Relaxed surfaces of SnNiF8 (P-1)

Miller indices refer to the conventional cell with roughly a = 5.4 Å, b = 6.6 Å, c = 7.1 Å, alpha = 91.7°, beta = 67.5°, gamma = 90.0°. A slab's termination, or an adsorbate's site, needn't be the most stable one. Unless it was free, the lattice is the bulk crystal's, which may come from another functional.

A (100) slab (48 F, 6 Ni and 6 Sn atoms), relaxed in r2SCAN+rVV10:
60
Lattice="6.6199 0 0 -0.289 7.1502 0 0 0 29.368" pbc="T T F"
F 1.792 0.465 7.127
F 2.82 3.215 7.791
F 0.384 2.878 7.926
F 1.348 5.166 8.222
F 5.051 4.785 8.424
F 6.265 0.193 8.858
Ni 1.595 3.536 8.937
Sn 1.39 7.138 8.928
F 3.436 7.001 9.015
F 4.735 2.152 9.433
F 1.859 1.914 9.661
F 2.867 4.225 10.096
Ni 5.001 0.533 10.172
F 0.316 3.885 10.234
Sn 4.907 4.087 10.159
F 1.238 6.442 10.664
F 4.963 6.051 10.877
F 6.22 1.195 11.175
F 3.78 0.859 11.326
F 4.813 3.582 11.961
F 1.796 2.547 12.269
F 2.829 5.283 12.904
F 0.388 4.941 13.05
F 1.641 0.085 13.354
F 5.073 6.842 13.562
F 6.287 2.25 14.005
Sn 1.698 2.046 14.071
Ni 1.605 5.602 14.057
F 3.739 1.905 14.154
F 4.745 4.213 14.587
F 1.876 3.98 14.781
F 2.881 6.288 15.214
Ni 5.015 2.591 15.311
Sn 4.922 6.147 15.297
F 0.333 5.943 15.363
F 1.548 1.351 15.806
F 5.268 0.958 16.014
F 6.233 3.253 16.318
F 3.791 2.911 16.464
F 4.825 5.646 17.099
F 1.808 4.611 17.407
F 3.129 0.184 18.042
F 0.4 6.998 18.193
F 1.658 2.143 18.491
F 5.383 1.751 18.704
F 6.305 4.308 19.134
Ni 1.909 0.511 19.196
Sn 1.714 4.107 19.209
F 3.753 3.968 19.272
F 4.761 6.279 19.707
F 1.886 6.042 19.935
Sn 5.231 1.056 20.44
F 3.185 1.192 20.353
Ni 5.026 4.657 20.43
F 0.645 0.85 20.51
F 1.569 3.408 20.944
F 5.272 3.028 21.146
F 6.237 5.315 21.442
F 3.801 4.978 21.577
F 5.118 0.578 22.241

A (201) slab (64 F, 8 Ni and 8 Sn atoms), relaxed in r2SCAN+rVV10 with the first 30 atoms held:
80
Lattice="6.6199 0 0 -0.5783 13.2818 0 0 0 25.4537" pbc="T T F"
F 3.501 4.723 11.149
F 5.943 5.095 11.149
F 0.043 7.947 11.304
Sn 4.632 8.16 11.325
F 2.591 8.323 11.302
F 3.162 11.285 11.392
Sn 1.121 11.448 11.369
F 5.71 11.661 11.389
F 0.388 1.231 11.544
F 2.83 1.603 11.544
Ni 1.605 1.452 12.729
F 1.352 3.23 12.712
F 1.511 5.922 12.661
F 4.69 9.692 12.742
F 0.97 10.137 12.701
Ni 4.437 11.47 12.725
F 4.166 13.246 12.684
F 5.072 2.785 12.753
F 4.531 7 12.793
F 1.298 12.958 12.77
F 3.212 11.319 13.91
F 5.654 11.691 13.909
F 0.333 1.261 14.065
Sn 4.921 1.474 14.085
F 2.88 1.637 14.062
Sn 1.41 4.762 14.129
F 5.999 4.975 14.149
F 3.451 4.599 14.152
F 0.099 7.827 14.305
F 2.541 8.198 14.304
F 1.634 6.088 6.994
F 4.094 2.428 7.327
F -0.043 11.799 7.354
F 3.096 12.735 7.417
F 0.807 3.329 7.647
F 5.705 11.25 8.299
Sn 3.963 0.96 8.5
F 6.109 0.964 8.524
Sn 1.394 4.999 8.494
F 6.004 5.246 8.63
F 3.387 4.659 8.651
F 0.113 7.928 8.781
F 2.538 8.303 8.785
F 2.069 1.55 8.947
Ni 0.359 2.248 9.4
F 5.3 3.042 9.772
F 4.397 6.699 9.922
F 1.189 12.552 9.855
Ni 4.735 4.879 9.955
F 1.593 6.355 9.999
Ni 1.32 8.143 9.975
F 4.782 9.503 10.017
F 1.072 9.919 9.953
F 1.234 3.671 10.076
F 4.353 0.328 10.23
F 1.689 12.594 15.223
F 1.26 3.419 15.437
F 4.808 9.251 15.378
F 4.971 3.002 15.501
Ni 4.722 4.779 15.478
F 1.645 6.223 15.531
F 4.449 6.567 15.454
Ni 1.307 8.043 15.498
F 4.853 0.37 15.599
F 0.742 9.88 15.682
Ni 5.683 10.674 16.053
F 3.973 11.372 16.507
F 3.505 4.619 16.669
F 5.929 4.994 16.673
F 0.038 7.676 16.824
F 2.655 8.263 16.803
F -0.067 11.958 16.93
Sn 4.648 7.923 16.96
Sn 2.079 11.962 16.954
F 0.337 1.672 17.155
F 5.236 9.593 17.806
F 2.946 0.187 18.037
F 6.085 1.123 18.1
F 1.949 10.494 18.127
F 4.409 6.834 18.459

A (101) slab (48 F, 6 Ni and 6 Sn atoms), relaxed in r2SCAN+rVV10 with the first 22 atoms held:
60
Lattice="6.6199 0 0 -0.2892 7.2333 0 0 0 28.952" pbc="T T F"
F 1.511 3.475 11.675
F 4.531 4.422 12.209
F 3.451 1.683 12.548
Sn 1.41 1.843 12.59
F 5.999 2.032 12.69
F 4.69 6.929 13.189
F 1.259 0.122 13.321
Ni 4.726 1.346 13.851
F 0.099 4.609 13.921
F 2.541 4.952 14.063
F 1.587 2.704 14.461
F 4.455 3.003 14.491
F 3.501 0.754 14.889
F 5.943 1.098 15.031
Ni 1.316 4.361 15.101
F 4.783 5.584 15.631
F 1.063 6.011 15.763
F 0.043 3.674 16.262
Sn 4.632 3.863 16.362
F 2.591 4.023 16.404
F 1.511 1.285 16.743
F 4.531 2.232 17.277
F 1.667 1.756 7.225
F 0.237 4.236 7.306
F 4.96 2.076 7.493
F 3.388 4.039 7.498
F 5.997 0.769 8.141
Sn 1.594 3.279 8.321
Ni 4.853 3.505 8.504
F 0.104 6.714 8.729
F 2.569 7.182 9.045
F 6.389 3.029 9.416
F 3.078 2.712 9.517
F 1.745 4.913 9.494
F 4.658 5.056 9.483
Ni 1.33 6.578 10.054
F 5.101 0.551 10.58
F 1.275 1.03 10.681
F 0.047 5.873 11.18
Sn 4.63 6.049 11.277
F 2.615 6.287 11.398
F 3.138 6.653 17.554
Sn 1.123 6.891 17.675
F 5.706 7.067 17.772
F 4.767 4.677 18.271
F 0.941 5.156 18.372
Ni 4.423 6.362 18.898
F 2.964 2.994 19.435
F 1.384 0.651 19.469
F 4.297 0.793 19.458
F 6.273 2.678 19.536
F 3.184 5.757 19.907
F 5.648 6.226 20.223
Ni 1.189 2.202 20.448
Sn 4.448 2.428 20.631
F 0.045 4.938 20.811
F 2.654 1.668 21.454
F 1.082 3.631 21.459
F 5.805 1.471 21.646
F 4.375 3.95 21.727

A (101) slab (48 F, 6 Ni and 6 Sn atoms), relaxed in r2SCAN+rVV10 with the first 26 atoms held:
60
Lattice="6.6199 0 0 -0.2892 7.2333 0 0 0 29.4552" pbc="T T F"
F 0.099 4.609 11.639
F 2.541 4.952 11.78
F 1.587 2.704 12.178
F 4.455 3.003 12.209
F 3.501 0.754 12.607
F 5.943 1.098 12.748
Ni 1.316 4.361 12.818
F 4.783 5.584 13.349
F 1.063 6.011 13.481
F 0.043 3.674 13.98
Sn 4.632 3.863 14.08
F 2.591 4.023 14.121
F 1.511 1.285 14.461
F 4.531 2.232 14.995
F 3.162 6.727 15.334
Sn 1.121 6.886 15.375
F 5.71 7.075 15.476
F 4.69 4.739 15.975
F 0.97 5.166 16.106
Ni 4.437 6.389 16.637
F 0.099 2.419 16.707
F 2.541 2.762 16.849
F 1.587 0.514 17.247
F 4.455 0.813 17.277
F 3.212 5.798 17.675
F 5.654 6.141 17.816
F 4.84 5.452 7.113
F 5.124 2.521 7.48
F 3.764 2.837 7.514
F 3.829 0.184 8.382
F 1.432 1.191 8.384
Ni 1.852 6.804 8.691
F 0.12 6.165 8.805
F 2.739 5.302 9.046
Sn 4.749 5.814 8.968
F 1.122 3.598 9.292
F 4.982 4.197 9.896
F 3.412 1.885 10.273
F 5.996 1.879 10.334
Sn 1.386 2.038 10.288
F 4.649 6.865 10.718
F 1.503 0.181 10.781
Ni 4.713 1.329 11.552
Ni 1.33 2.188 17.903
F 4.539 3.336 18.674
F 1.105 3.885 18.737
F 0.046 1.637 19.121
Sn 4.656 1.479 19.167
F 2.631 1.632 19.182
F 0.771 6.553 19.559
F 4.631 7.152 20.163
F 3.014 5.448 20.41
Sn 1.004 4.936 20.487
F 5.633 4.584 20.651
Ni 3.901 3.946 20.764
F 4.611 2.326 21.071
F 2.213 3.332 21.073
F 2.278 0.679 21.941
F 0.918 0.996 21.975
F 0.913 5.297 22.342

A (100) slab (64 F, 8 Ni and 8 Sn atoms), relaxed in r2SCAN+rVV10 with the first 30 atoms held:
80
Lattice="6.6199 0 0 -0.289 7.1502 0 0 0 34.4955" pbc="T T F"
F 6.288 2.251 14.006
Sn 1.699 2.047 14.069
Ni 1.605 5.603 14.056
F 3.74 1.905 14.154
F 4.744 4.213 14.589
F 1.876 3.98 14.779
F 2.88 6.288 15.214
Ni 5.015 2.59 15.312
Sn 4.921 6.146 15.299
F 0.333 5.942 15.362
F 1.549 1.352 15.805
F 5.268 0.957 16.014
F 6.232 3.252 16.32
F 3.79 2.909 16.463
F 4.821 5.644 17.1
F 1.8 4.598 17.395
F 3.12 0.182 18.032
F 0.389 6.99 18.176
F 1.641 2.134 18.481
F 5.361 1.74 18.691
F 6.288 4.3 19.134
Ni 1.894 0.501 19.184
Sn 1.699 4.095 19.197
F 3.74 3.954 19.281
F 4.744 6.261 19.716
F 1.877 6.029 19.907
F 3.17 1.186 20.342
Sn 5.211 1.045 20.426
Ni 5.016 4.639 20.439
F 0.622 0.84 20.489
F 1.796 0.464 7.12
F 2.823 3.221 7.79
F 0.387 2.883 7.927
F 1.351 5.17 8.223
F 5.059 4.789 8.424
F 6.269 0.196 8.855
Ni 1.598 3.541 8.938
Sn 1.395 7.142 8.924
F 3.44 7.004 9.011
F 4.739 2.154 9.431
F 1.865 1.917 9.659
F 2.872 4.229 10.095
Ni 5.005 0.535 10.169
F 0.321 3.888 10.236
Sn 4.912 4.089 10.158
F 1.245 6.449 10.66
F 4.967 6.053 10.874
F 6.223 1.197 11.173
F 3.783 0.86 11.322
F 4.815 3.585 11.96
F 1.798 2.548 12.267
F 2.83 5.284 12.904
F 0.389 4.942 13.048
F 1.642 0.086 13.353
F 5.071 6.841 13.563
F 1.55 3.401 20.932
F 5.268 3.006 21.142
F 6.232 5.3 21.447
F 3.791 4.957 21.591
F 5.111 0.544 22.229
F 1.806 6.657 22.535
F 3.127 2.232 23.173
F 0.687 1.894 23.322
F 1.654 4.189 23.621
F 5.376 3.793 23.836
Ni 1.905 2.557 24.326
Sn 1.709 6.153 24.337
F 6.3 6.353 24.26
F 3.748 6.013 24.4
F 5.045 1.174 24.837
F 2.171 0.937 25.065
F 3.18 3.238 25.485
F 0.641 2.895 25.64
Sn 5.226 3.1 25.572
Ni 5.022 6.701 25.557
F 1.562 5.453 26.071
F 5.27 5.072 26.273
F 6.523 0.209 26.568
F 3.798 7.021 26.706
F 5.114 2.628 27.375
